Relaxed structures: I4/mcm CuAl2(211) on Fm-3m ErSb(100)

2 cells of CuAl2(211) on 4 of ErSb(100), with [11-3] along [011]; the film is strained by +3.8% and −1.8% in the plane and −0.9% along its normal. The learned potential PET-MAD placed the film on the substrate, for up to three pairs of terminations. DFT then relaxed up to 6 Å on each side of the interface, with the rest of the substrate held and the rest of the film rigid, and the same atoms of each slab alone.

The interface (40 Al, 20 Cu, 16 Er and 16 Sb atoms), relaxed in r2SCAN+rVV10:
92
Lattice="-8.6544 0 0 -4.3272 -8.6544 0 0 0 35.84" pbc="T T F"
Sb -8.658 -8.646 6.975
Sb -4.331 -8.646 6.975
Sb -8.658 -4.319 6.975
Sb -4.331 -4.319 6.975
Er -10.822 -6.482 7.24
Er -6.495 -6.482 7.24
Er -6.495 -2.154 7.24
Er -2.168 -2.154 7.24
Er -8.655 -8.648 10.152
Er -4.328 -8.648 10.152
Sb -10.82 -6.484 10.237
Sb -6.493 -6.484 10.237
Er -8.655 -4.321 10.152
Er -4.328 -4.321 10.152
Sb -6.493 -2.157 10.237
Sb -2.166 -2.157 10.237
Er -10.816 -6.483 13.249
Sb -8.655 -4.323 13.248
Er -2.187 -2.163 13.248
Sb -8.667 -8.648 13.261
Er -6.483 -6.486 13.265
Sb -4.334 -4.326 13.265
Er -6.502 -2.161 13.252
Sb -0.007 -0.001 13.251
Er -12.947 -8.649 16.302
Sb -10.857 -6.478 16.297
Sb -6.485 -6.508 16.33
Er -8.755 -4.371 16.305
Sb -6.536 -2.16 16.318
Sb -2.161 -2.164 16.285
Er -4.289 -0.027 16.34
Er -4.402 -4.286 16.363
Cu -9.761 -7.144 18.54
Cu -7.524 -2.92 18.573
Al -5.405 -6.344 18.849
Al -3.245 -2.069 18.821
Al -2.622 -5.174 19.052
Al -6.05 -0.867 19.078
Al -8.32 -5.243 19.308
Al -8.879 -0.964 19.353
Al -7.657 -8.097 19.457
Al -5.339 -3.727 19.47
Cu -11.955 -7.527 19.613
Cu -9.739 -3.228 19.622
Cu -5.441 -7.869 20.803
Cu -3.176 -3.541 20.857
Al -9.793 -7.144 21.035
Al -7.5 -2.814 21.054
Al -6.791 -5.862 21.413
Al -4.678 -1.521 21.375
Al -3.944 -5.898 21.491
Al -1.807 -1.57 21.511
Al -9.674 -4.543 21.793
Al -7.537 -0.215 21.781
Cu -7.57 -8.189 21.969
Cu -5.341 -3.863 21.972
Cu -9.676 -8.537 23.145
Cu -7.491 -4.207 23.148
Al -5.358 -7.851 23.329
Al -3.177 -3.516 23.355
Al -11.109 -6.515 23.638
Al -8.946 -2.188 23.638
Al -8.232 -6.562 23.769
Al -6.069 -2.235 23.769
Al -5.322 -5.238 24.06
Al -3.158 -0.911 24.06
Cu -9.652 -4.542 24.26
Cu -7.489 -0.215 24.26
Cu -3.137 -4.904 25.439
Cu -0.974 -0.576 25.439
Al -9.632 -8.521 25.645
Al -7.468 -4.194 25.645
Al -6.724 -7.193 25.879
Al -4.56 -2.866 25.879
Al -3.848 -7.237 26.012
Al -1.684 -2.91 26.012
Al -9.608 -5.898 26.349
Al -7.444 -1.57 26.349
Cu -5.311 -5.219 26.562
Cu -3.148 -0.892 26.562
Cu -7.448 -5.569 27.816
Cu -5.285 -1.241 27.816
Al -3.195 -5.21 28.038
Al -1.031 -0.883 28.038
Al -8.226 -7.86 28.189
Al -6.063 -3.533 28.189
Al -11.135 -7.918 28.288
Al -8.971 -3.591 28.288
Al -5.375 -6.881 28.424
Al -3.211 -2.554 28.424
Cu -9.66 -5.968 28.806
Cu -7.496 -1.641 28.806

The strained slab of I4/mcm CuAl2(211) alone (40 Al and 20 Cu atoms), relaxed in r2SCAN+rVV10:
60
Lattice="-8.6544 0 0 -4.3272 -8.6544 0 0 0 24" pbc="T T F"
Cu -9.751 -7.065 6.927
Cu -7.59 -2.736 6.928
Al -5.419 -6.172 7.253
Al -3.261 -1.843 7.255
Al -2.587 -5.157 7.438
Al -0.428 -0.828 7.435
Al -8.277 -5.131 7.463
Al -6.114 -0.805 7.463
Al -7.554 -7.857 7.656
Al -5.394 -3.532 7.656
Cu -11.956 -7.472 7.859
Cu -9.794 -3.143 7.859
Cu -5.408 -7.829 9.123
Cu -3.246 -3.502 9.122
Al -9.766 -7.126 9.374
Al -7.603 -2.799 9.374
Al -6.857 -5.833 9.73
Al -4.694 -1.507 9.731
Al -3.956 -5.862 9.812
Al -1.793 -1.534 9.811
Al -9.735 -4.5 10.06
Al -7.571 -0.173 10.06
Cu -7.578 -8.156 10.233
Cu -5.414 -3.829 10.233
Cu -9.695 -8.517 11.445
Cu -7.531 -4.19 11.445
Al -5.396 -7.84 11.63
Al -3.232 -3.513 11.63
Al -11.144 -6.496 11.94
Al -8.981 -2.169 11.94
Al -8.267 -6.543 12.071
Al -6.104 -2.216 12.071
Al -5.357 -5.219 12.362
Al -3.193 -0.892 12.362
Cu -9.688 -4.524 12.563
Cu -7.524 -0.196 12.563
Cu -3.172 -4.885 13.742
Cu -1.009 -0.558 13.742
Al -9.667 -8.503 13.948
Al -7.504 -4.176 13.948
Al -6.759 -7.175 14.181
Al -4.596 -2.847 14.181
Al -3.883 -7.218 14.315
Al -1.719 -2.891 14.315
Al -9.643 -5.879 14.651
Al -7.48 -1.552 14.651
Cu -5.346 -5.2 14.864
Cu -3.183 -0.873 14.864
Cu -7.484 -5.55 16.119
Cu -5.32 -1.223 16.119
Al -3.23 -5.192 16.34
Al -1.066 -0.864 16.34
Al -8.261 -7.841 16.492
Al -6.098 -3.514 16.492
Al -11.17 -7.9 16.59
Al -9.007 -3.573 16.59
Al -5.41 -6.862 16.726
Al -3.246 -2.535 16.726
Cu -9.695 -5.95 17.109
Cu -7.531 -1.622 17.109
